Relaxed structures from a DFT study of interstitial B at the coincidence interface of B20 CoSi(001) with O-terminated α-quartz SiO2(0001)

They can include metastable forms and reference structures, such as a clean host or a free molecule. Learned potentials proposed many of the starting structures, and made any amorphous part.

A slab (BCo81O84Si116, net moment 13.1 μB), relaxed in r2SCAN with the first 53 atoms held:
282
Lattice="8.7644 0 0 -4.3822 17.5288 0 0 0 35.24" pbc="T T F"
Si 1.779 1.91 15.223
Si 1.935 6.838 15.227
Si 5.923 9.866 15.174
Si 1.665 12.05 15.224
Si -2.712 14.77 15.237
Si 5.79 0.029 15.268
Si 5.902 5.007 15.296
O 5.599 11.293 15.894
O 2.257 5.487 15.989
O 2.32 0.68 16.086
O -2.026 13.551 16.119
O 5.605 1.396 16.151
O 0.958 2.953 16.174
O -3.425 15.816 16.23
O 1.158 16.252 16.186
O 5.63 6.295 16.271
O 6.083 8.739 16.335
O 1.351 13.187 16.349
O 1.503 8 16.36
O 1.635 10.843 16.373
O 6.093 3.86 16.478
Si -2.283 12.115 17.011
Si 5.41 2.585 17.376
Si 5.689 7.503 17.513
Co 2.191 9.478 17.699
Si 1.246 11.928 17.727
Si 1.324 3.064 17.773
Si 1.353 16.142 17.834
Si -3.097 16.15 17.826
Co 2.169 0.791 17.932
Co 6.529 5.221 17.875
Co 2.159 5.287 17.875
Si 1.224 7.343 17.906
Co -2.199 9.685 18.043
Co 2.145 14.01 18.05
Co 6.538 0.801 18.093
Co -2.212 14.024 18.121
Si -0.047 0.686 18.599
Si -0.047 5.081 18.567
Si -0.059 9.455 18.641
Si 4.325 13.792 18.649
Co 3.506 2.916 18.703
Si 4.292 5.077 18.677
Si 4.324 9.534 18.676
Co -0.844 11.763 18.687
Si 4.316 0.619 18.761
Co 7.871 2.94 18.836
Co -0.959 7.318 18.767
Co 3.523 7.393 18.766
Si -0.055 13.936 18.759
Co 3.342 11.687 18.855
Co -0.933 16.084 18.909
Co 3.48 16.097 18.883
O 3.847 3.486 6.539
O -0.756 5.765 6.504
O 3.686 8.125 6.612
O -0.451 11.106 6.557
O -0.426 16.075 6.578
O 7.139 1.266 6.733
O 3.517 12.856 6.784
O 6.395 2.262 7.753
O 1.088 4.446 7.762
O 1.147 9.532 7.796
O 1.082 14.444 7.927
O 2.403 15.057 7.938
O 2.389 5.028 8.029
Si -0.183 5.532 7.994
Si 3.532 3.784 8.101
Si 3.53 8.799 8.072
O 2.455 10.097 8.079
Si -0.076 10.658 8.059
Si 3.465 13.761 8.117
Si -0.103 15.625 8.09
Si 7.649 1.363 8.269
O 4.85 14.476 8.539
O 0.298 2.001 8.617
O 4.866 9.468 8.675
O 0.43 6.816 8.753
O -1.314 9.952 8.811
O 2.892 2.537 8.917
O 4.76 4.419 8.933
O 7.417 4.909 8.928
O -1.336 14.92 8.851
O 0.466 11.82 9.038
O 0.448 16.808 9.045
O 3.003 7.642 9.077
O 7.362 0.179 9.314
O 2.984 12.824 9.346
Si -2.715 14.597 9.608
Si 1.508 2.197 9.674
Si 6.141 9.564 9.651
Si 6.116 4.527 9.797
Si 1.614 7.197 9.771
Si 1.657 12.226 10.036
Si 1.663 17.111 10.05
O 6.433 8.152 10.387
O -2.514 13.217 10.431
O 1.644 0.832 10.504
O 6.429 3.107 10.526
O 1.17 3.399 10.7
O 1.102 8.45 10.655
O -3.091 15.748 10.676
O 1.9 5.965 10.776
O 5.808 10.652 10.808
O 2.12 15.772 10.826
O 2.114 10.931 10.89
O 5.868 5.641 10.952
O 5.53 0.69 11.115
O 1.07 13.338 11.065
Si -2.839 12.089 11.52
Si -2.985 17.123 11.495
Si 1.47 4.673 11.627
Si 6.083 7.115 11.562
Si 1.505 9.648 11.634
Si 5.977 2.116 11.724
Si 1.543 14.667 11.845
O 4.729 7.599 12.309
O 4.549 12.434 12.308
O 0.1 4.944 12.447
O 0.127 10.051 12.37
O 4.405 17.287 12.36
O 4.727 2.752 12.511
O -1.697 17.086 12.468
O -1.66 12.009 12.644
O 0.269 15.275 12.615
O 7.233 1.899 12.726
O 2.688 4.42 12.654
O -1.489 7.054 12.672
O 2.618 9.191 12.705
O 2.716 14.292 12.897
Si 8.179 0.798 13.449
Si 3.838 8.404 13.372
Si -0.638 11.012 13.387
Si -0.651 16.327 13.415
Si 3.778 3.597 13.491
Si -0.539 6.011 13.468
Si 3.83 13.284 13.467
O 0.698 1.522 14.086
O 0.285 17.455 14.109
O 0.655 6.791 14.222
O 4.751 9.493 14.162
O 0.442 11.906 14.204
O 4.721 4.651 14.303
O 4.941 14.138 14.267
O -1.427 10.051 14.434
O 3.054 2.633 14.541
O 3.241 7.38 14.456
O 3.068 12.245 14.478
O -1.493 15.451 14.476
O 7.267 0.054 14.585
O 7.304 5.21 14.552
Co 1.253 2.027 20.026
Si 6.484 4.249 20.016
Si 2.148 4.275 20.011
Co 1.26 6.415 20.047
Co 5.623 6.396 20.021
Si 2.137 8.651 20.026
Co 1.222 10.751 19.994
Co 5.63 2.049 20.093
Si 6.482 8.628 20.065
Co 5.622 10.807 20.118
Si -2.289 12.991 20.098
Si 2.106 13.037 20.114
Co -3.171 15.178 20.125
Si -2.278 17.413 20.123
Si 2.133 17.416 20.133
Co 1.236 15.193 20.17
Si 3.48 2.069 20.885
Si 7.88 2.074 20.914
Co 0.033 4.195 20.941
Si -0.89 6.428 20.853
Si 3.498 6.446 20.864
Si -0.914 10.833 20.861
Si 3.486 10.827 20.914
Co 4.38 4.181 20.95
Co 0.004 8.588 20.965
Co 4.387 8.585 20.973
Co 0.004 12.946 20.997
Co 4.36 12.953 21.038
Si -0.919 15.206 20.971
Si 3.487 15.212 20.953
Co 0 17.357 21.043
Co 4.38 17.36 21.037
Co 2.188 5.116 22.201
Co 6.561 5.116 22.192
Co -2.206 9.504 22.225
Co 2.177 9.523 22.211
Co 2.165 0.765 22.265
Co 6.563 0.751 22.278
Si 1.301 2.882 22.294
Si 5.684 2.882 22.314
Si 5.7 7.25 22.258
Si 1.312 7.252 22.252
Si 1.282 11.63 22.315
Si 5.695 11.644 22.338
Co -2.234 13.882 22.273
Co 2.192 13.879 22.274
Si -3.101 16.028 22.353
Si 1.296 16.041 22.362
Si -0.069 5.081 23.062
Si 4.321 5.074 23.073
Co -0.938 7.322 23.116
Co 3.452 7.308 23.11
Si -0.086 9.466 23.106
Si 4.322 9.455 23.116
Si -0.092 13.836 23.125
Si -0.083 0.698 23.18
Si 4.281 0.685 23.201
Co 3.443 2.925 23.171
Co 7.83 2.941 23.173
Co -0.941 11.678 23.187
Co 3.411 11.704 23.196
Si 4.319 13.834 23.178
Co -0.983 16.108 23.184
Co 3.417 16.095 23.225
Si 2.122 4.251 24.442
Co 1.244 6.383 24.371
Co 5.638 6.388 24.392
Co 1.283 10.704 24.425
Co 1.269 15.116 24.422
Co 1.225 2.015 24.47
Co 5.595 2.021 24.467
Si 6.519 4.263 24.491
Si 2.148 8.585 24.455
Si 6.535 8.63 24.503
Co 5.624 10.76 24.468
Co -3.174 15.17 24.514
Si -2.262 12.993 24.57
Si 2.114 12.951 24.629
Si -2.291 17.384 24.634
Si 2.076 17.407 24.636
Si -0.943 15.146 25.2
Si 3.465 2.112 25.339
Si 7.851 2.128 25.34
Co 4.392 4.231 25.309
Co 0.007 4.251 25.316
Si -0.856 6.466 25.282
Si 3.524 6.468 25.273
Co 0.022 8.579 25.306
Co 4.398 8.556 25.308
Co -0.061 13.031 25.321
Si 3.491 10.8 25.372
Si -0.79 10.852 25.428
Co 4.383 12.93 25.411
Si 3.486 15.07 25.374
Co 4.3 17.406 25.441
Co -0.08 17.334 25.506
Co 2.172 5.191 26.486
Co 6.572 5.204 26.571
Co 2.224 9.378 26.585
Co -2.179 9.52 26.601
Co 2.058 16.168 26.619
Co 2.17 0.856 26.725
Co 6.571 0.971 26.778
Co -2.257 13.904 26.777
Si 1.278 3.034 26.872
Si 5.671 3.077 26.929
Si 1.269 7.279 26.87
Si 5.667 7.314 26.859
Co 1.118 11.451 26.852
Si 5.711 11.604 26.946
Co 2.119 13.642 26.857
Co 0.149 15.043 27.118
Co -3.932 16.017 27.298
Co -0.91 7.361 27.427
Si -1.638 16.295 27.357
Si 4.367 1.01 27.477
Co 3.438 3.14 27.488
Co 7.877 3.111 27.472
Si 4.435 5.204 27.456
Co 3.456 7.262 27.456
Si 4.369 9.411 27.521
Si -0.052 9.469 27.541
Co 3.472 11.54 27.51
Si 0.021 1.019 27.58
Si -0.027 5.213 27.582
Si -0.37 12.917 27.595
Si 4.368 13.637 27.657
B 3.12 17.069 27.931
Si 2.703 15.191 28.567
Si 2.449 5.545 28.767
Si 1.945 10.37 28.753

A slab (Co81O84Si116, net moment 16.6 μB), relaxed in r2SCAN with the first 53 atoms held:
281
Lattice="8.7644 0 0 -4.3822 17.5288 0 0 0 35.24" pbc="T T F"
Si 1.779 1.91 15.223
Si 1.935 6.838 15.227
Si 5.923 9.866 15.174
Si 1.665 12.05 15.224
Si -2.712 14.77 15.237
Si 5.79 0.029 15.268
Si 5.902 5.007 15.296
O 5.599 11.293 15.894
O 2.257 5.487 15.989
O 2.32 0.68 16.086
O -2.026 13.551 16.119
O 5.605 1.396 16.151
O 0.958 2.953 16.174
O -3.425 15.816 16.23
O 1.158 16.252 16.186
O 5.63 6.295 16.271
O 6.083 8.739 16.335
O 1.351 13.187 16.349
O 1.503 8 16.36
O 1.635 10.843 16.373
O 6.093 3.86 16.478
Si -2.283 12.115 17.011
Si 5.41 2.585 17.376
Si 5.689 7.503 17.513
Co 2.191 9.478 17.699
Si 1.246 11.928 17.727
Si 1.324 3.064 17.773
Si 1.353 16.142 17.834
Si -3.097 16.15 17.826
Co 2.169 0.791 17.932
Co 6.529 5.221 17.875
Co 2.159 5.287 17.875
Si 1.224 7.343 17.906
Co -2.199 9.685 18.043
Co 2.145 14.01 18.05
Co 6.538 0.801 18.093
Co -2.212 14.024 18.121
Si -0.047 0.686 18.599
Si -0.047 5.081 18.567
Si -0.059 9.455 18.641
Si 4.325 13.792 18.649
Co 3.506 2.916 18.703
Si 4.292 5.077 18.677
Si 4.324 9.534 18.676
Co -0.844 11.763 18.687
Si 4.316 0.619 18.761
Co 7.871 2.94 18.836
Co -0.959 7.318 18.767
Co 3.523 7.393 18.766
Si -0.055 13.936 18.759
Co 3.342 11.687 18.855
Co -0.933 16.084 18.909
Co 3.48 16.097 18.883
O 3.844 3.49 6.537
O -0.764 5.772 6.506
O 3.689 8.126 6.611
O -0.452 11.112 6.557
O -0.418 16.078 6.575
O 7.138 1.267 6.731
O 3.517 12.852 6.783
O 1.088 4.451 7.748
O 6.394 2.263 7.752
O 1.149 9.534 7.788
O 1.083 14.441 7.926
O 2.404 15.055 7.935
O 2.387 5.028 8.038
Si -0.184 5.533 7.993
Si 3.531 3.784 8.101
Si 3.531 8.799 8.071
O 2.456 10.096 8.081
Si -0.074 10.658 8.058
Si 3.466 13.758 8.115
Si -0.1 15.624 8.087
Si 7.648 1.363 8.268
O 4.852 14.473 8.535
O 0.298 2.001 8.615
O 4.866 9.468 8.676
O 0.43 6.813 8.756
O -1.314 9.951 8.806
O -1.335 14.918 8.845
O 2.893 2.532 8.912
O 4.758 4.418 8.935
O 7.415 4.907 8.924
O 0.468 11.816 9.04
O 0.448 16.806 9.045
O 3.003 7.64 9.073
O 7.361 0.179 9.312
O 2.985 12.824 9.345
Si 6.143 9.565 9.649
Si -2.714 14.599 9.604
Si 1.507 2.201 9.671
Si 6.115 4.527 9.796
Si 1.614 7.2 9.771
Si 1.658 12.228 10.036
Si 1.664 17.111 10.049
O 6.434 8.154 10.388
O -2.513 13.224 10.434
O 1.641 0.843 10.514
O 6.43 3.108 10.526
O 1.103 8.461 10.644
O 1.172 3.413 10.686
O -3.09 15.757 10.665
O 1.899 5.978 10.788
O 5.811 10.657 10.803
O 2.122 15.774 10.827
O 5.869 5.642 10.949
O 2.117 10.938 10.897
O 5.53 0.691 11.113
O 1.068 13.342 11.061
Si -2.837 12.091 11.519
Si -2.984 17.125 11.494
Si 1.472 4.677 11.627
Si 6.085 7.115 11.561
Si 1.506 9.651 11.633
Si 5.979 2.115 11.723
Si 1.544 14.668 11.844
O 4.733 7.598 12.311
O 4.552 12.431 12.309
O 0.129 10.05 12.372
O 4.407 17.282 12.363
O 4.731 2.75 12.514
O 0.102 4.941 12.45
O -1.694 17.084 12.465
O 2.692 4.417 12.649
O -1.657 12.009 12.643
O 0.271 15.275 12.617
O 7.236 1.896 12.723
O -1.485 7.053 12.669
O 2.619 9.187 12.701
O 2.718 14.29 12.894
Si 8.18 0.796 13.449
Si 3.839 8.402 13.371
Si -0.638 11.012 13.387
Si -0.651 16.327 13.415
Si 3.779 3.596 13.49
Si -0.538 6.01 13.468
Si 3.831 13.283 13.467
O 0.699 1.521 14.087
O 0.284 17.456 14.11
O 0.655 6.791 14.222
O 4.75 9.492 14.163
O 0.442 11.906 14.204
O 4.721 4.652 14.303
O 4.941 14.137 14.267
O -1.427 10.051 14.434
O 3.053 2.633 14.54
O 3.241 7.379 14.456
O 3.068 12.245 14.478
O -1.494 15.451 14.475
O 7.267 0.054 14.585
O 7.304 5.21 14.551
Co 1.252 2.031 20.023
Si 6.478 4.247 20.007
Si 2.144 4.278 20.015
Co 1.26 6.413 20.048
Co 5.622 6.395 20.03
Si 2.137 8.65 20.029
Co 1.223 10.751 19.995
Co 5.622 2.048 20.086
Si 6.484 8.629 20.068
Co 5.625 10.806 20.121
Si -2.287 12.99 20.1
Si 2.11 13.036 20.117
Co -3.168 15.18 20.123
Si -2.28 17.412 20.117
Si 2.13 17.412 20.126
Co 1.238 15.189 20.172
Si 3.477 2.071 20.883
Si 7.875 2.069 20.901
Co 4.374 4.193 20.943
Si -0.887 6.438 20.855
Si 3.491 6.447 20.868
Si -0.911 10.832 20.865
Si 3.487 10.826 20.917
Co 0.022 4.186 20.962
Co 0.007 8.592 20.969
Co 4.386 8.583 20.978
Co 0.009 12.945 21.003
Co 4.361 12.95 21.04
Si -0.917 15.204 20.971
Si 3.488 15.205 20.951
Co 0.009 17.35 21.045
Co 4.375 17.355 21.035
Co 2.188 5.117 22.217
Co 6.566 5.114 22.177
Co -2.204 9.503 22.231
Co 2.18 9.522 22.216
Co 2.163 0.756 22.253
Co 6.572 0.758 22.27
Si 1.308 2.879 22.297
Si 5.669 2.887 22.289
Si 1.312 7.252 22.257
Si 5.7 7.252 22.266
Si 1.288 11.631 22.323
Si 5.701 11.645 22.341
Co -2.219 13.879 22.275
Co 2.191 13.882 22.285
Si -3.095 16.021 22.348
Si 1.296 16.031 22.375
Si -0.073 5.083 23.074
Si 4.316 5.064 23.084
Co -0.936 7.319 23.124
Co 3.449 7.304 23.123
Si -0.084 9.466 23.114
Si 4.325 9.455 23.12
Si -0.077 13.841 23.137
Si -0.074 0.692 23.171
Si 4.272 0.688 23.179
Co 3.444 2.917 23.161
Co 7.793 2.949 23.15
Co -0.932 11.678 23.193
Co 3.416 11.703 23.198
Si 4.323 13.832 23.18
Co -0.974 16.107 23.191
Co 3.421 16.077 23.212
Co 5.606 2.008 24.414
Co 1.25 6.376 24.38
Co 5.634 6.383 24.395
Co 1.289 10.708 24.435
Co 1.235 2.019 24.457
Si 2.122 4.23 24.454
Si 6.513 4.264 24.507
Si 2.151 8.586 24.462
Si 6.538 8.626 24.51
Co 5.634 10.758 24.471
Co 1.293 15.131 24.475
Co -3.155 15.158 24.5
Si -2.242 12.993 24.577
Si 2.139 12.959 24.643
Si -2.29 17.385 24.629
Si 2.101 17.389 24.613
Si -0.933 15.154 25.207
Si 7.87 2.118 25.303
Co -0.005 4.248 25.318
Co 4.384 4.218 25.322
Si -0.86 6.457 25.293
Si 3.523 6.452 25.287
Co 4.4 8.549 25.314
Co 0.025 8.574 25.312
Co -0.037 13.036 25.325
Si 3.471 2.096 25.351
Si 3.503 10.803 25.373
Si -0.779 10.857 25.441
Co 4.404 12.935 25.405
Si 3.523 15.116 25.419
Co 4.3 17.395 25.381
Co -0.035 17.358 25.477
Co 2.165 5.168 26.5
Co 6.561 5.195 26.588
Co 2.23 9.384 26.589
Co -2.174 9.52 26.608
Co 2.153 0.822 26.72
Co 6.483 1.012 26.656
Co -2.21 13.919 26.78
Co 2.197 16.279 26.796
Si 1.245 2.974 26.87
Si 1.267 7.274 26.872
Si 5.663 7.304 26.874
Co 1.132 11.47 26.864
Si 5.728 11.608 26.935
Co 2.158 13.717 26.851
Si 5.632 3.081 26.981
Co 0.21 15.15 27.093
Co -3.916 16.038 27.34
Co -0.911 7.354 27.434
Si -1.633 16.295 27.384
Si -0.119 0.869 27.456
Si 4.359 0.937 27.516
Co 3.409 3.103 27.503
Co 7.853 3.06 27.455
Si 4.4 5.186 27.474
Co 3.449 7.267 27.46
Si 4.375 9.418 27.521
Si -0.046 9.474 27.539
Co 3.481 11.551 27.505
Si -0.035 5.179 27.574
Si -0.268 13.024 27.61
Si 4.424 13.628 27.635
Si 2.879 15.207 28.612
Si 2.401 5.605 28.777
Si 1.961 10.364 28.758

A slab (BCo81O84Si116, net moment 18.3 μB), relaxed in r2SCAN with the first 53 atoms held:
282
Lattice="8.7644 0 0 -4.3822 17.5288 0 0 0 35.24" pbc="T T F"
Si 1.779 1.91 15.223
Si 1.935 6.838 15.227
Si 5.923 9.866 15.174
Si 1.665 12.05 15.224
Si -2.712 14.77 15.237
Si 5.79 0.029 15.268
Si 5.902 5.007 15.296
O 5.599 11.293 15.894
O 2.257 5.487 15.989
O 2.32 0.68 16.086
O -2.026 13.551 16.119
O 5.605 1.396 16.151
O 0.958 2.953 16.174
O -3.425 15.816 16.23
O 1.158 16.252 16.186
O 5.63 6.295 16.271
O 6.083 8.739 16.335
O 1.351 13.187 16.349
O 1.503 8 16.36
O 1.635 10.843 16.373
O 6.093 3.86 16.478
Si -2.283 12.115 17.011
Si 5.41 2.585 17.376
Si 5.689 7.503 17.513
Co 2.191 9.478 17.699
Si 1.246 11.928 17.727
Si 1.324 3.064 17.773
Si 1.353 16.142 17.834
Si -3.097 16.15 17.826
Co 2.169 0.791 17.932
Co 6.529 5.221 17.875
Co 2.159 5.287 17.875
Si 1.224 7.343 17.906
Co -2.199 9.685 18.043
Co 2.145 14.01 18.05
Co 6.538 0.801 18.093
Co -2.212 14.024 18.121
Si -0.047 0.686 18.599
Si -0.047 5.081 18.567
Si -0.059 9.455 18.641
Si 4.325 13.792 18.649
Co 3.506 2.916 18.703
Si 4.292 5.077 18.677
Si 4.324 9.534 18.676
Co -0.844 11.763 18.687
Si 4.316 0.619 18.761
Co 7.871 2.94 18.836
Co -0.959 7.318 18.767
Co 3.523 7.393 18.766
Si -0.055 13.936 18.759
Co 3.342 11.687 18.855
Co -0.933 16.084 18.909
Co 3.48 16.097 18.883
O 3.843 3.492 6.537
O -0.759 5.771 6.502
O 3.688 8.118 6.611
O -0.442 11.12 6.559
O -0.392 16.172 6.606
O 7.129 1.282 6.724
O 3.473 12.952 6.709
O 6.383 2.269 7.752
O 1.079 4.444 7.755
O 1.138 9.521 7.785
O 2.355 15.03 7.894
O 2.379 5.023 8.035
Si -0.19 5.53 7.994
O 1.039 14.418 8.015
Si 3.523 3.78 8.1
Si 3.523 8.788 8.071
O 2.445 10.084 8.075
Si -0.081 10.649 8.059
Si 3.442 13.761 8.103
Si -0.117 15.637 8.099
Si 7.635 1.363 8.263
O 4.829 14.46 8.54
O 0.284 1.996 8.62
O 4.852 9.466 8.68
O 0.422 6.809 8.761
O -1.328 9.938 8.79
O -1.362 14.913 8.825
O 2.882 2.526 8.906
O 4.748 4.411 8.939
O 7.405 4.905 8.92
O 2.997 7.631 9.074
O 0.456 11.794 9.058
O 0.416 16.815 9.072
O 7.341 0.171 9.296
O 2.976 12.815 9.33
Si 6.135 9.559 9.646
Si -2.73 14.594 9.6
Si 1.499 2.196 9.67
Si 6.108 4.522 9.795
Si 1.608 7.196 9.774
Si 1.656 12.221 10.035
Si 1.652 17.111 10.053
O 6.428 8.148 10.384
O -2.52 13.221 10.431
O 1.636 0.839 10.513
O 6.427 3.104 10.525
O 1.099 8.46 10.644
O 1.168 3.409 10.686
O -3.1 15.753 10.662
O 1.893 5.975 10.791
O 5.814 10.652 10.802
O 2.117 15.766 10.814
O 5.864 5.636 10.95
O 2.127 10.933 10.895
O 5.539 0.687 11.129
O 1.072 13.332 11.067
Si -2.837 12.087 11.517
Si -2.987 17.12 11.492
Si 1.471 4.671 11.627
Si 6.085 7.11 11.56
Si 1.51 9.649 11.632
Si 5.984 2.116 11.729
Si 1.546 14.663 11.841
O 4.737 7.593 12.317
O 4.553 12.426 12.311
O 0.134 10.052 12.372
O 4.406 17.279 12.364
O 4.737 2.748 12.521
O 0.104 4.931 12.457
O -1.694 17.076 12.46
O 2.695 4.412 12.644
O -1.655 12.008 12.639
O 0.276 15.273 12.616
O 7.244 1.902 12.725
O -1.479 7.048 12.662
O 2.621 9.181 12.699
O 2.724 14.292 12.889
Si 8.182 0.796 13.449
Si 3.841 8.4 13.373
Si -0.637 11.012 13.386
Si -0.649 16.324 13.413
Si 3.78 3.596 13.492
Si -0.536 6.007 13.468
Si 3.833 13.283 13.465
O 0.702 1.518 14.086
O 0.284 17.454 14.11
O 0.656 6.79 14.221
O 4.749 9.493 14.164
O 0.44 11.907 14.207
O 4.72 4.654 14.304
O 4.942 14.136 14.267
O -1.429 10.051 14.431
O 3.053 2.635 14.542
O 3.242 7.378 14.458
O 3.067 12.246 14.476
O -1.493 15.45 14.474
O 7.267 0.055 14.584
O 7.303 5.211 14.551
Co 1.252 2.033 20.023
Si 6.477 4.248 20.009
Si 2.147 4.277 20.018
Co 5.62 6.395 20.034
Si 2.137 8.649 20.03
Co 1.223 10.751 19.994
Co 5.622 2.05 20.086
Co 1.257 6.406 20.054
Si 6.482 8.627 20.069
Co 5.624 10.806 20.117
Si -2.289 12.989 20.097
Si 2.109 13.036 20.116
Co -3.169 15.182 20.12
Si -2.28 17.414 20.116
Si 2.13 17.414 20.126
Co 1.239 15.189 20.17
Si 3.478 2.074 20.884
Si 7.875 2.071 20.902
Co 4.374 4.194 20.947
Si -0.89 6.438 20.859
Si 3.492 6.447 20.876
Si -0.913 10.828 20.862
Si 3.487 10.824 20.915
Si 3.487 15.204 20.946
Co 0.024 4.188 20.966
Co 0.01 8.586 20.968
Co 4.384 8.581 20.977
Co 0.009 12.945 20.999
Co 4.358 12.95 21.035
Si -0.916 15.203 20.965
Co 0.01 17.352 21.04
Co 4.374 17.359 21.031
Co 2.179 5.113 22.219
Co 6.567 5.113 22.183
Co -2.211 9.497 22.228
Co 2.179 9.522 22.217
Co 2.166 0.759 22.252
Co 6.567 0.762 22.268
Si 1.308 2.881 22.304
Si 5.668 2.891 22.293
Si 1.312 7.249 22.267
Si 5.695 7.249 22.277
Si 1.291 11.633 22.315
Si 5.696 11.639 22.332
Co -2.22 13.878 22.267
Co 2.185 13.886 22.287
Si -3.095 16.025 22.336
Si 1.292 16.03 22.376
Si -0.072 5.082 23.086
Si 4.314 5.07 23.09
Co -0.937 7.312 23.128
Co 3.452 7.301 23.131
Si 4.328 9.449 23.121
Si -0.088 9.469 23.101
Si -0.072 13.84 23.129
Si -0.077 0.699 23.165
Si 4.276 0.693 23.172
Co 3.443 2.927 23.17
Co 7.791 2.953 23.155
Co -0.933 11.678 23.176
Co 3.414 11.709 23.197
Si 4.317 13.832 23.17
Co -0.966 16.112 23.173
Co 3.414 16.071 23.2
Co 5.6 2.006 24.422
Co 1.248 6.377 24.405
Co 5.64 6.374 24.411
Si 2.158 8.608 24.439
Co 1.28 10.729 24.431
Co 1.246 2.022 24.461
Si 2.123 4.238 24.491
Si 6.514 4.261 24.525
Si 6.526 8.617 24.507
Co 5.632 10.754 24.467
Si -2.254 12.983 24.546
Co 1.301 15.134 24.503
Co -3.161 15.162 24.475
Si -2.293 17.38 24.618
Si 2.106 17.384 24.607
Si 2.139 12.967 24.662
Si -0.968 15.142 25.158
Si 3.468 2.081 25.339
Si 7.876 2.094 25.3
Co -0.004 4.229 25.335
Co 4.382 4.226 25.334
Si 3.529 6.442 25.308
Si -0.868 6.456 25.309
Co 4.404 8.543 25.341
Co 0.003 8.601 25.289
Co -0.054 13.03 25.315
Co 4.289 17.398 25.341
Si 3.516 10.825 25.362
Si -0.796 10.862 25.428
Co 4.4 12.949 25.405
Si 3.551 15.136 25.416
Co -0.025 17.321 25.479
Co 2.249 9.433 26.548
Co 2.176 5.159 26.573
Co 6.568 5.199 26.616
Si 1.314 7.333 26.616
Co -2.165 9.504 26.611
Co 2.173 0.785 26.715
Co 6.486 0.982 26.651
Co -2.207 13.868 26.712
Co 2.229 16.25 26.826
Si 1.259 2.952 26.894
Si 5.675 7.295 26.941
Co 1.156 11.498 26.861
Si 5.743 11.594 26.916
Co 2.237 13.733 26.916
Si 5.643 3.086 26.993
Co 0.161 15.042 27.057
Co -3.809 16.034 27.287
Si -0.105 0.787 27.443
Si -1.576 16.268 27.385
Si 4.375 0.969 27.488
Co 3.438 3.045 27.458
Co 7.852 2.987 27.46
Si 4.314 5.177 27.522
Co -0.825 7.349 27.491
Co 3.42 7.302 27.488
Si 4.383 9.427 27.529
Si -0.03 9.5 27.522
Co 3.508 11.562 27.504
Si -0.068 5.081 27.587
Si -0.329 12.958 27.608
Si 4.491 13.634 27.637
B 1.545 15.113 28.292
Si 1.584 6.368 28.739
Si 1.983 10.378 28.743
Si 3.381 15.457 28.83
